Relaxed structures from a DFT study of randomly placed interstitial C atoms in Ir (Fm-3m); 12.0 per 100 lattice sites

They can include metastable forms, forms that only their symmetry keeps from distorting, and reference structures, such as a clean host or a free molecule. Many lattices were held, and may come from another functional. Learned potentials proposed many of the starting structures, and made any amorphous part.

A periodic cell (25 C and 208 Ir atoms), relaxed in PBEsol with the lattice free:
233
Lattice="3.9237 -9.7698 9.8331 3.9086 -7.7987 -11.7761 13.7489 5.8743 0.0061" pbc="T T T"
Ir 7.855 -5.829 -10.019
Ir 5.916 -7.794 -9.907
Ir 9.797 -3.878 -9.874
Ir 15.651 -2.032 -9.898
Ir 11.727 -5.855 -9.825
Ir 13.681 -3.918 -9.824
Ir 17.631 -3.919 -9.787
Ir 5.865 -9.746 -8.063
Ir 3.956 -7.818 -7.983
Ir 11.751 -7.814 -7.961
C 7.963 -5.879 -8.022
Ir 5.878 -5.838 -8.007
Ir 15.698 -3.903 -7.951
Ir 13.663 -2.004 -7.959
Ir 15.723 0.035 -7.997
Ir 9.776 -9.774 -7.88
Ir 7.859 -7.905 -7.895
Ir 13.69 -5.858 -7.888
Ir 17.65 -5.859 -7.866
Ir 9.938 -5.839 -7.904
Ir 11.716 -3.904 -7.917
Ir 7.852 -3.826 -7.936
C 3.936 -5.84 -7.403
C 6.002 -9.72 -6.084
Ir 11.617 -1.954 -5.977
Ir 15.868 -1.858 -6.009
Ir 5.882 -11.781 -5.912
Ir 9.805 -11.714 -5.897
Ir 7.983 -9.778 -5.9
Ir 11.733 -9.843 -5.908
Ir 9.718 -7.821 -5.893
C 11.749 -7.818 -5.878
Ir 13.806 -7.807 -5.897
Ir 17.64 -7.776 -5.891
Ir 5.834 -7.704 -5.86
Ir 15.69 -5.966 -5.889
Ir 7.755 -5.817 -5.938
Ir 11.72 -5.788 -5.889
Ir 5.821 -3.991 -5.87
Ir 13.611 -4 -5.902
C 15.632 -3.952 -5.869
Ir 9.792 -3.925 -5.947
Ir 7.962 -2.002 -5.928
C 13.699 -1.972 -5.88
Ir 17.681 -3.894 -5.795
Ir 13.61 0.106 -5.816
Ir 3.948 -5.856 -5.449
C 15.606 0.071 -5.398
Ir 9.821 -13.639 -3.952
Ir 7.896 -11.745 -3.953
C 13.699 -11.707 -3.952
Ir 19.634 -7.758 -3.954
C 9.669 -0.05 -3.969
Ir 11.656 -11.714 -3.938
Ir 15.747 -11.671 -3.941
Ir 5.89 -9.805 -3.933
Ir 9.805 -9.779 -3.906
Ir 13.738 -9.667 -3.919
Ir 17.621 -9.71 -3.931
Ir 7.886 -7.921 -3.907
Ir 15.692 -7.798 -3.926
C 7.88 -5.899 -3.943
Ir 9.901 -5.851 -3.864
Ir 13.744 -5.863 -3.865
Ir 17.642 -5.912 -3.915
Ir 11.794 -4.033 -3.886
Ir 7.826 -3.843 -3.876
Ir 9.741 -2.095 -3.901
C 11.905 -2.042 -3.872
Ir 7.683 0.011 -3.912
Ir 11.7 0.031 -3.854
Ir 14.249 1.933 -3.877
C 12.333 1.952 -3.882
Ir 11.767 -7.806 -3.804
Ir 5.847 -5.848 -3.753
Ir 15.744 -3.936 -3.792
Ir 13.945 -1.952 -3.825
Ir 5.878 -1.938 -3.782
Ir 3.96 -7.842 -3.729
Ir 3.977 -3.872 -3.748
Ir 15.822 -0.056 -3.465
Ir 19.633 -9.704 -2.162
Ir 13.844 3.922 -2.052
Ir 7.894 -17.413 -2.042
Ir 9.847 -15.575 -2.031
Ir 7.889 -13.618 -2.027
Ir 11.759 -13.65 -1.988
Ir 5.897 -11.802 -2.002
Ir 9.813 -11.707 -1.985
Ir 17.583 -11.737 -1.991
Ir 7.965 -9.765 -1.962
Ir 11.722 -9.774 -1.966
Ir 15.701 -9.754 -2.001
Ir 13.744 -7.791 -2.041
Ir 17.645 -7.775 -2.024
Ir 15.736 -5.855 -1.968
Ir 15.671 -13.691 -1.903
Ir 13.709 -11.721 -1.895
C 5.918 -9.762 -1.864
Ir 9.849 -7.855 -1.947
Ir 7.883 -5.854 -1.88
Ir 11.762 -5.829 -1.93
Ir 9.81 -3.891 -1.878
Ir 13.784 -3.936 -1.933
Ir 17.6 -3.933 -1.883
Ir 5.863 -3.843 -1.869
Ir 7.803 -1.981 -1.903
Ir 3.964 -1.895 -1.907
Ir 5.883 0.016 -1.929
Ir 13.77 -0.02 -1.934
Ir 11.857 1.938 -1.895
C 9.816 1.961 -1.87
Ir 5.884 -7.73 -1.847
Ir 4.018 -5.85 -1.792
Ir 2.112 -3.857 -1.85
Ir 11.763 -2.004 -1.823
Ir 15.763 -2.048 -1.818
Ir 9.747 -0.114 -1.83
Ir 8.011 -15.582 -0.152
Ir 17.567 -9.765 -0.151
C 19.694 -9.76 -0.178
Ir 9.83 -13.598 -0.103
Ir 15.788 -7.779 -0.063
Ir 19.651 -7.687 -0.082
Ir 7.885 -11.698 -0.047
Ir 11.733 -11.708 -0.042
Ir 15.641 -11.738 -0.043
Ir 13.682 -9.851 -0.044
Ir 9.806 -9.766 0.006
Ir 7.888 -7.885 0.05
Ir 11.657 -7.808 0.004
C 13.729 -7.789 0.005
Ir 17.672 -5.868 0.01
Ir 9.903 -5.844 0.044
Ir 13.71 -5.741 0.006
Ir 11.733 -3.914 0.037
Ir 13.73 -2.119 0.042
Ir 2.082 -1.928 0.004
Ir 5.878 -1.937 0.039
Ir 3.961 0.013 -0.016
Ir 5.908 1.942 -0.011
Ir 13.819 1.953 0.049
Ir 11.644 3.886 0.006
C 13.689 4.038 -0.046
Ir 5.89 -9.731 0.146
Ir 3.908 -7.783 0.107
Ir 5.805 -5.828 0.12
Ir 3.963 -3.872 0.088
Ir 15.726 -3.916 0.053
Ir 7.835 -3.784 0.06
Ir 9.796 -1.981 0.07
C 13.713 -0.12 0.075
Ir 7.81 -0.034 0.052
Ir 11.656 -0.04 0.083
Ir 15.823 0.032 0.058
C 7.854 -5.837 0.182
Ir 9.773 1.918 0.169
Ir 7.911 -13.639 1.834
Ir 5.94 -11.701 1.849
Ir 9.8 -11.713 1.843
Ir 15.674 -5.858 1.838
Ir 13.661 -11.736 1.885
Ir 11.706 -9.767 1.941
Ir 15.459 -9.75 1.923
C 17.454 -9.687 1.913
Ir 17.652 -7.698 1.944
Ir 17.665 -3.893 1.92
Ir 3.95 -1.935 1.945
Ir 5.896 -0.018 1.938
Ir 7.876 -9.701 1.954
Ir 5.908 -7.767 2.016
Ir 9.816 -7.808 1.994
Ir 13.606 -7.781 2.03
Ir 3.934 -5.835 2.007
Ir 11.703 -5.802 1.985
Ir 2.015 -3.926 2.003
Ir 5.887 -3.87 2.023
Ir 9.802 -3.869 2.019
Ir 13.656 -3.874 1.969
Ir 7.84 -1.957 1.991
Ir 11.729 -1.962 2.021
Ir 15.673 -1.897 1.965
Ir 9.797 -0.028 2.006
Ir 11.727 1.929 2.021
Ir 13.721 0.019 2.097
Ir 7.849 -5.829 2.164
Ir 6.076 -13.707 3.773
Ir 13.599 -9.754 3.801
C 15.519 -5.834 3.836
Ir 15.567 -3.747 3.839
C 9.922 -11.724 3.946
C 5.818 -11.645 3.908
Ir 9.798 -9.652 3.933
Ir 15.534 -7.882 3.927
Ir 11.671 -7.767 3.899
Ir 3.942 -7.679 3.933
Ir 9.805 -5.827 3.949
Ir 13.514 -5.806 3.902
Ir 3.947 -3.917 3.915
Ir 7.835 -3.878 3.94
Ir 11.735 -3.854 3.941
C 17.691 -3.879 3.937
Ir 9.805 -1.943 3.917
Ir 13.672 -1.884 3.907
Ir 11.746 0.008 3.931
Ir 15.712 0.043 3.924
Ir 7.879 -11.677 3.988
Ir 6.012 -9.617 3.957
Ir 7.9 -7.756 3.966
Ir 5.892 -5.834 3.965
Ir 17.581 -6.034 4.107
Ir 13.536 -7.724 5.846
Ir 9.794 -3.878 5.776
Ir 9.812 -7.768 5.906
Ir 5.939 -7.74 5.931
Ir 7.841 -5.857 5.879
Ir 3.947 -5.826 5.88
Ir 11.702 -5.81 5.866
Ir 13.605 -3.838 5.876
Ir 11.784 -1.896 5.863
Ir 15.699 -1.78 5.891
Ir 6.025 -11.631 6.022
Ir 7.899 -9.665 5.958
Ir 15.563 -5.897 5.995
C 15.684 -3.79 5.958
Ir 17.782 -3.844 5.988
Ir 3.989 -7.734 7.824
Ir 5.982 -9.693 7.853
Ir 7.87 -7.781 7.864
Ir 11.668 -7.813 7.901
Ir 9.802 -5.953 7.862
Ir 13.655 -5.766 7.884
Ir 15.676 -3.896 7.956

A periodic cell (25 C and 208 Ir atoms), relaxed in PBEsol with the lattice free:
233
Lattice="3.9588 -7.8443 -11.736 -11.7891 3.931 -7.8008 7.8561 11.7456 -3.9188" pbc="T T T"
Ir -1.893 3.823 -21.554
Ir 0.147 5.846 -21.521
C -1.946 5.869 -21.488
Ir -3.834 3.899 -19.695
Ir -6.002 -1.958 -19.564
Ir -3.936 0.111 -19.643
Ir -1.914 1.962 -19.647
Ir 0.093 3.894 -19.577
Ir 2.021 5.829 -19.582
Ir 0.137 7.78 -19.627
Ir -1.886 5.885 -19.459
Ir -5.922 0.007 -17.741
Ir -2.028 0 -17.728
Ir -3.931 1.926 -17.691
C -3.881 3.942 -17.655
Ir -1.806 3.913 -17.69
Ir 0.159 5.805 -17.659
Ir -5.874 -3.98 -17.63
Ir -3.854 -2.077 -17.603
Ir -7.848 -1.992 -17.62
C -0.082 -0.061 -17.602
Ir 1.974 0.019 -17.602
Ir 0.087 2.014 -17.646
Ir 3.969 2.004 -17.637
Ir 2.042 3.872 -17.639
Ir 5.841 3.891 -17.643
Ir 3.961 5.806 -17.637
Ir 2.047 7.727 -17.599
C -3.509 7.832 -17.631
Ir -1.572 7.794 -17.639
Ir 0.225 9.74 -17.62
C -1.931 9.865 -17.591
Ir -4.136 5.934 -17.495
Ir -3.694 -0.054 -15.764
Ir -7.935 0.035 -15.76
Ir 3.956 3.882 -15.761
Ir 0.059 -3.956 -15.652
Ir -5.87 -2.097 -15.705
C -5.842 -0.004 -15.749
Ir 0.177 3.903 -15.674
Ir 2.037 5.817 -15.697
Ir 5.919 5.779 -15.664
Ir -1.953 6.002 -15.701
Ir 0.146 7.74 -15.699
Ir -3.873 -4.116 -15.64
Ir -1.786 -2.028 -15.61
Ir 1.986 -2.037 -15.622
Ir 3.932 -0.06 -15.576
Ir -1.825 1.919 -15.624
Ir 1.983 1.938 -15.634
Ir 5.915 1.944 -15.642
C -3.936 1.986 -15.579
Ir -6.015 2.077 -15.636
Ir 7.892 3.935 -15.57
C -1.862 4.003 -15.599
Ir 3.884 7.757 -15.613
Ir -4.111 7.862 -15.649
Ir 2.03 9.656 -15.595
Ir -1.973 9.808 -15.601
Ir 0.061 -0.037 -15.542
Ir -4.058 4.063 -15.514
C -3.813 -2.12 -15.446
Ir -1.891 -3.978 -13.774
Ir 5.903 -0.04 -13.829
Ir 0.077 -5.773 -13.726
Ir 2.015 -3.939 -13.704
Ir 0.084 -1.981 -13.709
Ir 3.911 -2.011 -13.726
C -7.685 0.027 -13.709
Ir -5.616 0.032 -13.716
Ir -1.857 -0.017 -13.659
Ir 2.011 -0.036 -13.707
Ir 3.916 1.844 -13.718
Ir 0.08 1.934 -13.675
Ir 7.779 1.976 -13.715
Ir -7.88 2.117 -13.726
Ir 1.906 3.901 -13.69
C 3.947 3.884 -13.688
Ir 5.987 3.921 -13.703
Ir 9.865 4.001 -13.707
Ir 0.056 5.791 -13.672
Ir 7.879 5.853 -13.683
Ir -1.962 7.846 -13.688
Ir -3.913 9.891 -13.659
Ir -3.852 2.026 -13.567
Ir -5.966 4.035 -13.642
Ir -1.924 3.951 -13.568
Ir -3.989 5.85 -13.598
Ir 3.934 5.927 -13.643
Ir -6.085 7.818 -13.643
C 0.098 7.84 -13.646
Ir 2.108 7.824 -13.644
Ir 5.892 7.817 -13.56
C -4.064 7.867 -13.581
Ir 3.92 9.771 -13.601
Ir -0.018 9.877 -13.599
Ir -1.984 11.757 -13.623
Ir -3.845 -2.03 -13.485
Ir 0.147 -3.935 -11.756
Ir 3.913 -3.917 -11.757
Ir 2.002 -2.01 -11.773
Ir 5.865 -2.047 -11.809
Ir 0.079 -0.026 -11.837
Ir 3.816 -0.023 -11.757
C 5.865 0.024 -11.797
Ir -1.899 1.97 -11.8
Ir 0.082 3.919 -11.763
Ir 7.851 3.933 -11.801
Ir -1.95 5.872 -11.773
Ir 9.84 5.872 -11.816
Ir 7.843 7.824 -11.806
Ir 2.025 -5.869 -11.733
C -1.911 -3.94 -11.705
Ir -1.89 -1.899 -11.716
Ir -3.752 -0.009 -11.695
Ir -5.824 2.025 -11.707
Ir 1.981 1.969 -11.737
Ir -9.935 2.057 -11.678
Ir 5.839 2.062 -11.725
Ir -3.983 3.957 -11.735
Ir -7.907 4.078 -11.713
Ir -5.943 5.884 -11.678
Ir 1.964 5.892 -11.684
Ir 5.827 5.875 -11.723
Ir 3.903 7.835 -11.69
Ir -5.895 9.795 -11.718
Ir 1.99 9.795 -11.659
Ir -1.957 9.867 -11.689
Ir -3.872 11.758 -11.723
Ir -0.009 11.757 -11.677
Ir -1.957 13.713 -11.716
Ir -7.902 -0.052 -11.604
C -5.774 -0.068 -11.556
C -7.91 2.057 -11.649
Ir 3.881 3.932 -11.624
Ir -3.947 7.881 -11.587
Ir 0.035 7.884 -11.607
Ir -7.891 5.913 -9.874
Ir 1.956 -3.937 -9.821
Ir 0.042 -2.088 -9.77
Ir 3.861 -1.961 -9.817
C 0.06 -0.054 -9.786
Ir 2.074 0.012 -9.795
C -2.022 1.891 -9.761
Ir 0.087 2.034 -9.77
Ir -5.868 3.912 -9.762
Ir -1.947 3.931 -9.765
Ir 1.949 3.929 -9.763
Ir -4.037 5.875 -9.775
Ir 0.097 5.877 -9.768
Ir 3.877 5.885 -9.756
C -1.971 6.061 -9.752
Ir 1.958 7.84 -9.765
Ir 5.716 7.849 -9.761
Ir -5.897 7.865 -9.803
C 7.737 7.925 -9.77
Ir -1.948 8.051 -9.774
Ir 3.908 9.799 -9.753
Ir -3.917 9.852 -9.786
Ir 0.018 9.858 -9.774
Ir -1.941 11.762 -9.772
Ir 1.957 11.756 -9.771
Ir 0.008 13.683 -9.786
Ir -2.026 -0.134 -9.697
Ir 5.725 0.034 -9.717
Ir -4.046 1.969 -9.708
Ir 3.846 2.01 -9.741
Ir 5.7 3.928 -9.73
Ir -9.864 3.955 -9.737
Ir 7.626 5.836 -9.75
Ir -5.879 -0.023 -9.558
Ir -7.87 1.965 -9.624
Ir 1.969 -1.878 -7.861
Ir -5.824 5.841 -7.851
C -7.897 5.906 -7.877
Ir 3.884 7.841 -7.901
Ir -3.95 7.878 -7.939
Ir 0.016 7.874 -7.935
Ir 1.95 9.825 -7.892
Ir -1.951 9.864 -7.861
Ir 3.932 11.756 -7.931
Ir 1.968 13.687 -7.859
Ir -2.009 -1.967 -7.752
Ir 3.83 0.071 -7.799
Ir -5.889 1.957 -7.763
Ir 1.937 1.993 -7.784
Ir 5.711 1.976 -7.775
Ir -7.846 3.826 -7.804
Ir -11.767 3.942 -7.814
Ir -3.973 3.893 -7.768
Ir 0.028 3.905 -7.772
Ir 3.845 3.914 -7.805
Ir 1.929 5.831 -7.838
Ir 5.774 5.896 -7.773
Ir 5.915 9.82 -7.832
Ir 0.016 11.752 -7.845
Ir -3.945 -0.032 -7.732
Ir -0.014 0.02 -7.721
Ir -1.989 1.968 -7.699
Ir -1.977 5.842 -7.738
Ir 7.87 7.873 -7.736
Ir 1.966 -3.727 -5.923
Ir 1.907 0.072 -5.877
Ir 3.836 1.97 -5.851
Ir -3.93 5.736 -5.858
Ir 3.854 5.708 -5.851
C 4.124 7.68 -5.865
C 0.021 7.751 -5.905
Ir 2.006 7.833 -5.87
Ir 3.923 9.778 -5.896
Ir 7.898 9.828 -5.851
C 3.961 11.829 -5.872
Ir 6.011 11.77 -5.873
Ir -0.033 -1.793 -5.845
Ir -1.982 0.019 -5.846
Ir -3.92 1.943 -5.847
Ir -0.024 1.973 -5.836
Ir -5.841 3.845 -5.847
Ir -1.974 3.895 -5.846
Ir 1.905 3.888 -5.848
Ir -0.018 5.722 -5.848
Ir 6.082 7.855 -5.846
Ir 5.951 9.809 -3.989
Ir -0.01 0.048 -3.894
Ir -1.94 1.979 -3.921
Ir 1.908 1.973 -3.895
Ir -0.021 3.894 -3.894
Ir 3.882 3.902 -3.902
Ir 1.931 5.795 -3.882
Ir 3.932 7.791 -3.846
Ir -0.019 1.971 -1.967
Ir 1.898 3.921 -1.997
Ir 3.948 5.835 -2.04

A periodic cell (25 C and 208 Ir atoms), relaxed in PBEsol with the lattice free:
233
Lattice="0.0136 11.7494 -7.8283 -0.0021 -7.8427 -11.7568 -15.7007 -0.0139 0.0064" pbc="T T T"
Ir -7.966 3.863 -19.543
Ir -0.023 1.955 -17.765
Ir -7.964 1.933 -17.611
Ir -3.828 1.928 -17.617
Ir -11.809 1.964 -17.591
Ir -13.751 3.884 -17.602
Ir -9.806 3.881 -17.584
Ir -1.979 3.926 -17.638
C -5.896 1.879 -17.548
Ir -5.883 3.962 -17.499
Ir -7.839 -0.01 -15.784
C -15.689 1.929 -15.773
Ir -1.978 -1.953 -15.668
Ir -13.794 -1.942 -15.654
Ir -0.041 -0.102 -15.668
Ir -11.84 0.038 -15.66
Ir -3.902 -0.038 -15.66
Ir -2.053 1.945 -15.673
Ir -13.638 1.98 -15.66
Ir -9.86 1.986 -15.68
Ir -11.777 3.921 -15.667
Ir -7.903 3.916 -15.66
Ir -3.875 3.922 -15.659
Ir -15.68 3.989 -15.673
Ir -13.73 5.84 -15.661
Ir -9.822 5.849 -15.657
Ir -1.906 5.837 -15.707
Ir -9.824 -1.939 -15.595
Ir -5.891 5.771 -15.644
Ir -5.851 1.951 -15.536
Ir -13.813 -3.902 -13.799
Ir -11.756 -1.953 -13.776
Ir -0.091 -1.995 -13.773
Ir -13.75 -0.012 -13.813
Ir -9.895 0.031 -13.802
C -7.786 0.101 -13.776
Ir -11.77 2.025 -13.755
Ir -7.891 5.818 -13.803
Ir -3.889 5.803 -13.786
C -7.831 -4.082 -13.691
Ir -9.864 -3.89 -13.738
Ir -5.759 -3.922 -13.683
Ir -1.969 -3.931 -13.723
Ir -7.748 -1.971 -13.729
Ir -3.926 -1.984 -13.722
Ir -2.052 -0.08 -13.738
Ir -5.733 -0.028 -13.706
Ir -3.9 1.934 -13.719
Ir -0.037 1.98 -13.708
Ir -7.852 2.092 -13.715
Ir -9.857 3.899 -13.75
Ir -5.862 3.875 -13.73
Ir -1.957 3.916 -13.748
Ir -13.667 3.958 -13.706
Ir -15.643 5.816 -13.749
Ir -11.772 5.864 -13.729
Ir -13.778 7.763 -13.731
Ir -9.803 7.802 -13.722
Ir -5.961 7.839 -13.618
Ir -0.176 -0.12 -11.862
Ir -3.82 -7.821 -11.752
Ir -1.957 -5.899 -11.762
Ir -0.145 -3.959 -11.791
Ir -11.674 -3.873 -11.775
Ir -13.671 -1.977 -11.835
Ir -2.018 -2.036 -11.794
C -13.843 0.063 -11.785
Ir -11.745 0.055 -11.787
Ir -2.064 1.921 -11.766
Ir -9.798 2.054 -11.761
Ir -11.733 3.923 -11.766
Ir -1.83 5.802 -11.758
Ir -13.71 5.86 -11.758
Ir -9.932 5.85 -11.772
C -7.949 5.868 -11.777
Ir -11.801 7.703 -11.771
C -5.916 -7.797 -11.693
Ir -13.854 -6.055 -11.748
C -11.711 -5.937 -11.66
Ir -9.692 -5.907 -11.71
Ir -5.842 -5.786 -11.728
C -13.81 -4.037 -11.743
Ir -3.898 -3.941 -11.745
Ir -9.748 -2.035 -11.745
Ir -5.808 -1.976 -11.699
C -9.67 -0.004 -11.722
Ir -7.648 -0.014 -11.675
Ir -3.918 -0.043 -11.75
Ir -5.83 1.954 -11.74
Ir -13.627 2.075 -11.738
Ir -7.819 3.813 -11.735
Ir -3.909 3.762 -11.747
Ir -15.643 4.015 -11.742
Ir -5.877 5.797 -11.687
C -3.842 5.779 -11.704
Ir -15.561 7.795 -11.75
Ir -7.841 7.896 -11.714
C -1.864 7.882 -11.696
Ir -7.81 -3.925 -11.633
C -0.024 2.016 -11.648
Ir -3.987 7.916 -11.609
Ir -5.845 -3.922 -9.873
Ir -11.725 -1.976 -9.914
Ir -11.773 5.869 -9.886
Ir -7.892 -5.898 -9.759
Ir -3.86 -5.893 -9.79
Ir -0.037 -5.928 -9.795
Ir -9.764 -3.931 -9.789
Ir -1.948 -3.945 -9.835
Ir -0.028 -2.105 -9.809
Ir -7.801 -1.975 -9.781
Ir -3.869 -1.957 -9.822
Ir -5.814 -0.02 -9.776
Ir -2.066 -0.034 -9.788
Ir -3.907 1.93 -9.791
Ir -11.698 1.985 -9.773
Ir -7.77 1.952 -9.788
Ir -5.85 3.84 -9.757
Ir -13.692 3.947 -9.832
Ir -9.758 3.856 -9.808
Ir -1.94 3.909 -9.756
Ir 0.006 5.871 -9.778
Ir -13.789 7.812 -9.766
Ir -9.811 7.838 -9.765
Ir -11.774 -5.913 -9.663
Ir -13.758 -3.987 -9.71
C -0.024 -0.089 -9.7
Ir -13.657 0.002 -9.72
Ir -9.726 0.021 -9.695
Ir -7.801 5.85 -9.725
Ir -3.913 5.855 -9.666
Ir -1.932 7.843 -9.659
Ir -5.891 7.856 -9.719
Ir -7.882 9.721 -9.736
Ir -3.876 9.79 -9.716
Ir 0.008 9.787 -9.747
Ir 0.003 2.01 -9.644
Ir -11.816 9.764 -9.643
Ir -3.82 -3.916 -7.964
Ir -15.689 -3.98 -7.859
C -11.777 -1.96 -7.939
Ir -5.863 -1.886 -7.874
Ir -7.805 -0.006 -7.863
Ir -3.881 -0.007 -7.859
Ir -9.713 1.946 -7.86
Ir -5.876 1.927 -7.881
Ir -11.648 3.845 -7.852
Ir -7.78 3.87 -7.896
Ir -3.908 3.886 -7.931
C -11.799 5.908 -7.857
Ir -9.7 5.858 -7.927
Ir -5.88 5.869 -7.876
Ir -7.861 7.811 -7.863
Ir -5.889 9.708 -7.876
Ir -11.773 -4.028 -7.821
Ir -7.983 -3.946 -7.835
C -5.943 -3.935 -7.847
Ir -13.848 -2.007 -7.818
Ir -9.696 -1.961 -7.844
Ir -1.93 -1.961 -7.842
Ir -11.707 0.082 -7.845
Ir -13.703 1.843 -7.763
Ir -1.97 1.945 -7.816
C -13.779 3.868 -7.793
Ir -0.128 3.938 -7.782
Ir -1.932 5.895 -7.836
Ir -13.871 5.961 -7.801
Ir -3.892 7.814 -7.842
Ir -11.814 7.939 -7.788
Ir -0.02 7.857 -7.822
Ir -13.777 9.78 -7.807
Ir -9.829 9.758 -7.807
Ir -1.968 9.794 -7.824
Ir -11.796 11.625 -7.77
Ir -0.047 11.726 -7.826
Ir -0.025 -0.007 -7.677
Ir -5.871 0.012 -6.065
Ir -1.845 -3.924 -5.963
Ir -11.715 1.951 -5.979
C -3.915 -3.861 -5.904
Ir -15.691 -1.975 -5.88
Ir -11.847 -1.978 -5.879
Ir -7.852 -1.978 -5.913
Ir -3.897 -1.839 -5.881
Ir -13.83 0.004 -5.861
Ir -9.746 0.006 -5.948
Ir -1.948 0 -5.864
Ir -3.886 1.853 -5.903
Ir -7.785 1.99 -5.937
Ir -9.725 3.84 -5.91
Ir -5.942 3.9 -5.913
C -3.91 3.898 -5.873
Ir -7.711 5.849 -5.901
C -9.766 5.879 -5.853
Ir -3.897 5.957 -5.889
Ir -5.858 7.706 -5.895
Ir -1.976 7.816 -5.89
Ir -9.85 7.932 -5.852
Ir -0.053 1.952 -5.833
Ir -13.805 3.929 -5.76
Ir -1.878 3.924 -5.845
Ir -11.882 5.927 -5.791
Ir -0.056 5.927 -5.832
Ir -13.79 7.857 -5.839
C -5.771 0.026 -4.088
C -11.815 2.084 -4.012
Ir -7.766 3.924 -3.993
Ir -9.731 -2.051 -3.931
Ir -13.883 -2.001 -3.892
Ir -5.936 -2.006 -3.859
Ir -1.926 -1.845 -3.884
Ir -12.046 -0.005 -3.884
C -9.978 0.012 -3.905
Ir -7.835 -0.035 -3.938
Ir -3.774 0.027 -3.882
Ir -0.023 -0.007 -3.898
Ir -1.933 1.945 -3.876
Ir -13.916 1.968 -3.898
Ir -9.703 2.043 -3.949
Ir -5.844 2.041 -3.917
Ir -0.057 3.924 -3.903
Ir -11.813 4.066 -3.907
Ir -5.82 5.888 -3.94
C -11.81 -2.061 -3.806
Ir -3.892 3.911 -3.809
Ir -5.826 -0.02 -1.958
Ir -11.854 1.935 -1.953
Ir -0.056 1.927 -1.962
Ir -9.858 -0.057 -1.869
Ir -13.876 -0.049 -1.917
Ir -1.958 -0.001 -1.925
Ir -7.855 1.785 -1.929
Ir -3.853 1.996 -1.941
